Relaxed structures: Pmn21 Cu2ZnSiS4(110) on Fm-3m NaI(100)

2 cells of Cu2ZnSiS4(110) on 6 of NaI(100), with [001] along [001]; the film is strained by +4.6% and −1.2% in the plane and −1.1% along its normal. The learned potential PET-MAD placed the film on the substrate, for up to three pairs of terminations. DFT then relaxed up to 6 Å on each side of the interface, with the rest of the substrate held and the rest of the film rigid, and the same atoms of each slab alone.

The interface (32 Cu, 36 I, 36 Na, 64 S, 16 Si and 16 Zn atoms), relaxed in r2SCAN+rVV10:
200
Lattice="4.512 4.512 0 -13.5359 13.5359 0 0 0 50.4" pbc="T T F"
I -4.506 4.511 6.99
I 0.006 4.511 6.99
I -9.018 9.023 6.99
I -4.506 9.023 6.99
I -13.53 13.535 6.99
I -9.018 13.535 6.99
Na -2.249 2.256 7.164
Na -6.761 6.768 7.164
Na -2.249 6.768 7.164
Na -11.272 11.28 7.164
Na -6.761 11.28 7.164
Na -11.273 15.792 7.164
Na -4.5 4.517 10.2
Na 0.012 4.517 10.2
Na -9.012 9.028 10.2
Na -4.5 9.028 10.2
Na -13.524 13.54 10.2
Na -9.012 13.54 10.2
I -2.253 2.257 10.266
I 2.259 2.257 10.266
I -6.765 6.769 10.266
I -2.253 6.769 10.266
I -11.277 11.281 10.266
I -6.765 11.281 10.266
I 0 0 13.423
Na -2.256 2.256 13.423
Na 2.256 2.256 13.423
I -4.512 4.512 13.423
I 0 4.512 13.423
Na -6.768 6.768 13.423
Na -2.256 6.768 13.423
I -9.024 9.024 13.423
I -4.512 9.024 13.423
Na -11.28 11.28 13.423
Na -6.768 11.28 13.423
I -9.024 13.536 13.423
Na 0 0 16.614
I -2.256 2.256 16.614
I 2.256 2.256 16.614
Na -4.512 4.512 16.614
Na 0 4.512 16.614
I -6.768 6.768 16.614
I -2.256 6.768 16.614
Na -9.024 9.024 16.614
Na -4.512 9.024 16.614
I -11.28 11.28 16.614
I -6.768 11.28 16.614
Na -9.024 13.536 16.614
I -0.164 4.355 19.688
Na 2.097 6.569 19.72
I -8.89 9.193 19.722
Na -6.611 11.412 19.666
I -0.126 8.838 19.782
Na -11.157 11.474 19.822
I -8.85 13.675 19.794
I 0.048 0.077 19.901
Na -2.438 6.633 19.853
I -4.579 8.977 19.883
Na -2.291 11.2 19.859
Na -11.191 15.832 19.865
Na -0.401 3.868 22.65
Na -8.478 9.348 22.78
I -6.299 11.809 22.781
I 1.677 6.245 22.964
I -2.612 6.289 23.031
Na -0.449 8.675 22.96
I -2.385 11.084 23.012
Na -8.646 14.022 23.009
I -11.056 15.937 23.034
I -10.793 11.737 23.079
Na -4.592 8.718 23.404
Na -13.258 13.676 23.735
S -0.912 3.75 25.368
S -8.025 10.247 25.384
Zn 0.554 5.591 25.476
Zn -6.51 12.02 25.514
S -7.395 14.145 25.713
S -0.334 7.691 25.772
Cu -10.121 11.018 25.788
Cu -2.967 4.346 26.046
S 1.224 1.239 26.446
S -5.605 8.03 26.407
S -4.55 11.772 26.745
Si -0.581 2.214 26.847
S 2.382 5.142 26.778
Cu 2.634 2.905 26.889
Si -7.514 8.823 26.859
Cu -4.186 9.6 27.031
S -9.829 12.507 27.529
S -2.919 5.963 27.58
Si -8.267 14.014 27.646
Si -1.329 7.435 27.658
Cu -5.145 6.516 28.046
S -2.207 9.35 28.045
S -9.021 16.006 28.021
Cu -11.972 13.176 28.06
Cu 1.039 4.832 28.681
Cu -5.832 11.48 28.671
S -0.583 3.175 28.775
S -7.461 9.834 28.77
Zn -2.706 4.159 29.103
S 0.142 6.944 29.13
Zn -9.576 10.818 29.135
S -6.735 13.598 29.091
S -4.968 7.466 30.118
Zn -3.301 9.158 30.13
S -11.742 14.214 30.1
Zn -10.075 15.911 30.123
Cu -0.305 1.568 30.413
S 2.525 4.512 30.443
Cu -7.09 8.295 30.434
S -4.284 11.268 30.428
Cu -0.96 6.742 31.158
Cu -7.728 13.51 31.158
S -2.62 5.137 31.25
S -9.388 11.905 31.25
Si -4.572 5.976 31.597
Si -11.34 12.744 31.597
S -1.564 8.927 31.652
S -8.332 15.695 31.652
S -0.03 2.877 32.307
S -6.798 9.645 32.307
Si 1.537 4.372 32.362
Si -5.231 11.14 32.362
S 0.703 6.325 32.712
S -6.065 13.094 32.712
Cu -2.218 3.477 32.809
Cu -8.986 10.245 32.809
S -4.446 6.96 33.51
Cu -2.884 8.658 33.539
S -11.213 13.728 33.51
Cu -9.652 15.426 33.539
Zn 0.197 1.165 33.88
S 3.012 3.987 33.864
Zn -6.571 7.933 33.88
S -3.756 10.755 33.864
Zn -0.342 6.212 34.827
Zn -7.109 12.979 34.827
S -2.028 4.519 34.852
S -8.796 11.287 34.852
Cu -4.133 5.384 35.166
S -1.306 8.327 35.2
Cu -10.901 12.152 35.166
S -8.074 15.095 35.2
Cu 1.98 3.802 35.908
Cu -4.788 10.57 35.908
S 0.321 2.197 36
S -6.447 8.965 36
Si -1.632 3.035 36.347
Si -8.4 9.803 36.347
S 1.377 5.986 36.402
S -5.391 12.754 36.402
S -3.857 6.705 37.057
Si -2.29 8.199 37.112
S -10.626 13.473 37.057
Si -9.058 14.967 37.112
S -3.125 10.153 37.462
S -9.893 16.921 37.462
Cu -6.045 7.304 37.559
Cu -12.813 14.072 37.559
S -1.505 4.019 38.259
Cu 0.057 5.718 38.289
S -8.273 10.787 38.259
Cu -6.711 12.486 38.289
Zn -3.622 4.976 38.588
S -0.796 7.816 38.59
Zn -10.39 11.744 38.588
S -7.564 14.584 38.59
S 0.857 1.617 39.58
Zn 2.586 3.291 39.582
S -5.911 8.385 39.58
Zn -4.182 10.059 39.582
S 1.608 5.396 39.976
S -5.16 12.164 39.976
Cu -1.242 2.518 40.087
Cu -8.01 9.286 40.087
Cu -1.735 7.602 40.648
Cu -8.503 14.37 40.648
S -3.49 6.085 40.657
S -10.258 12.853 40.657
Si -5.44 6.882 41.053
S -2.401 9.796 41.112
Si -12.208 13.65 41.053
S -9.169 16.564 41.112
Cu -3.215 4.128 41.697
Cu -9.983 10.896 41.697
Si 0.62 5.364 41.924
Si -6.148 12.132 41.924
S -1 3.871 41.996
S -7.767 10.639 41.996
S -0.26 7.218 42.328
S -7.028 13.986 42.328
Cu 2.618 2.923 42.531
Cu -4.15 9.691 42.531
Zn -0.713 1.745 42.763
Zn -7.481 8.513 42.763
S -5.306 7.831 42.961
S -12.074 14.599 42.961
S 2.078 4.918 43.431
S -4.69 11.686 43.431

The strained slab of Pmn21 Cu2ZnSiS4(110) alone (32 Cu, 64 S, 16 Si and 16 Zn atoms), relaxed in r2SCAN+rVV10:
128
Lattice="4.512 4.512 0 -13.5359 13.5359 0 0 0 32" pbc="T T F"
S -1.097 3.571 6.915
S -7.865 10.338 6.916
S -0.447 7.474 7.383
S -7.215 14.241 7.383
Zn 0.222 5.3 7.599
Zn -6.546 12.068 7.599
Cu -3.098 4.13 7.791
Cu -9.866 10.898 7.791
S 1.194 1.239 8.052
S -5.574 8.007 8.052
Si -0.658 2.129 8.442
S 2.347 5.02 8.367
Si -7.426 8.896 8.442
S -4.421 11.788 8.367
Cu 2.609 2.816 8.647
Cu -4.159 9.584 8.647
S -2.992 5.86 9.226
S -9.761 12.627 9.227
Si -1.397 7.344 9.291
Si -8.166 14.111 9.292
Cu -5.188 6.49 9.702
S -2.208 9.288 9.69
Cu -11.956 13.258 9.702
S -8.976 16.056 9.69
Cu 0.99 4.765 10.269
Cu -5.778 11.533 10.269
S -0.639 3.115 10.383
S -7.407 9.883 10.383
Zn -2.751 4.094 10.772
S 0.093 6.872 10.77
Zn -9.519 10.861 10.773
S -6.675 13.64 10.77
S -4.977 7.456 11.764
Zn -3.307 9.144 11.769
S -11.745 14.224 11.764
Zn -10.075 15.912 11.769
Cu -0.325 1.555 12.053
S 2.494 4.503 12.073
Cu -7.093 8.323 12.053
S -4.273 11.271 12.073
Cu -0.964 6.734 12.803
Cu -7.732 13.502 12.803
S -2.623 5.129 12.895
S -9.391 11.897 12.895
Si -4.576 5.967 13.242
Si -11.344 12.735 13.242
S -1.567 8.919 13.297
S -8.335 15.686 13.297
S -0.034 2.869 13.953
Si 1.533 4.363 14.008
S -6.802 9.637 13.953
Si -5.235 11.131 14.008
S 0.699 6.317 14.357
S -6.069 13.085 14.357
Cu -2.222 3.468 14.454
Cu -8.99 10.236 14.454
S -4.449 6.951 15.155
Cu -2.888 8.65 15.184
S -11.217 13.719 15.155
Cu -9.656 15.418 15.184
Zn 0.193 1.157 15.526
S 3.008 3.979 15.509
Zn -6.574 7.924 15.526
S -3.76 10.747 15.509
S -2.032 4.511 16.497
Zn -0.345 6.203 16.473
S -8.8 11.278 16.497
Zn -7.113 12.971 16.473
Cu -4.137 5.376 16.811
S -1.31 8.319 16.845
Cu -10.905 12.144 16.811
S -8.078 15.087 16.845
S 0.317 2.188 17.645
Cu 1.976 3.793 17.553
S -6.451 8.956 17.645
Cu -4.791 10.562 17.553
Si -1.636 3.027 17.992
S 1.373 5.978 18.047
Si -8.404 9.795 17.992
S -5.395 12.746 18.047
S -3.861 6.696 18.703
S -10.629 13.464 18.703
Si -2.294 8.191 18.757
Si -9.062 14.959 18.757
S -3.128 10.145 19.107
S -9.896 16.913 19.107
Cu -6.049 7.296 19.204
Cu -12.817 14.064 19.204
S -1.509 4.011 19.905
Cu 0.053 5.709 19.934
S -8.277 10.779 19.905
Cu -6.715 12.477 19.934
Zn -3.626 4.968 20.233
S -0.8 7.808 20.235
Zn -10.394 11.736 20.233
S -7.568 14.576 20.235
S 0.853 1.608 21.225
Zn 2.582 3.283 21.227
S -5.915 8.376 21.225
Zn -4.186 10.05 21.227
S 1.605 5.388 21.622
S -5.163 12.155 21.622
Cu -1.246 2.509 21.733
Cu -8.014 9.277 21.733
S -3.494 6.077 22.302
Cu -1.739 7.594 22.293
S -10.262 12.845 22.302
Cu -8.507 14.362 22.293
Si -5.444 6.873 22.699
Si -12.212 13.641 22.699
S -2.405 9.787 22.757
S -9.173 16.555 22.757
Cu -3.219 4.12 23.342
Cu -9.987 10.888 23.342
S -1.003 3.862 23.641
Si 0.616 5.355 23.569
S -7.771 10.63 23.641
Si -6.152 12.123 23.569
S -0.264 7.21 23.973
S -7.032 13.978 23.973
Cu 2.614 2.915 24.176
Cu -4.154 9.683 24.176
Zn -0.717 1.737 24.408
Zn -7.484 8.505 24.408
S -5.31 7.823 24.607
S -12.078 14.591 24.607
S 2.074 4.91 25.077
S -4.694 11.678 25.077
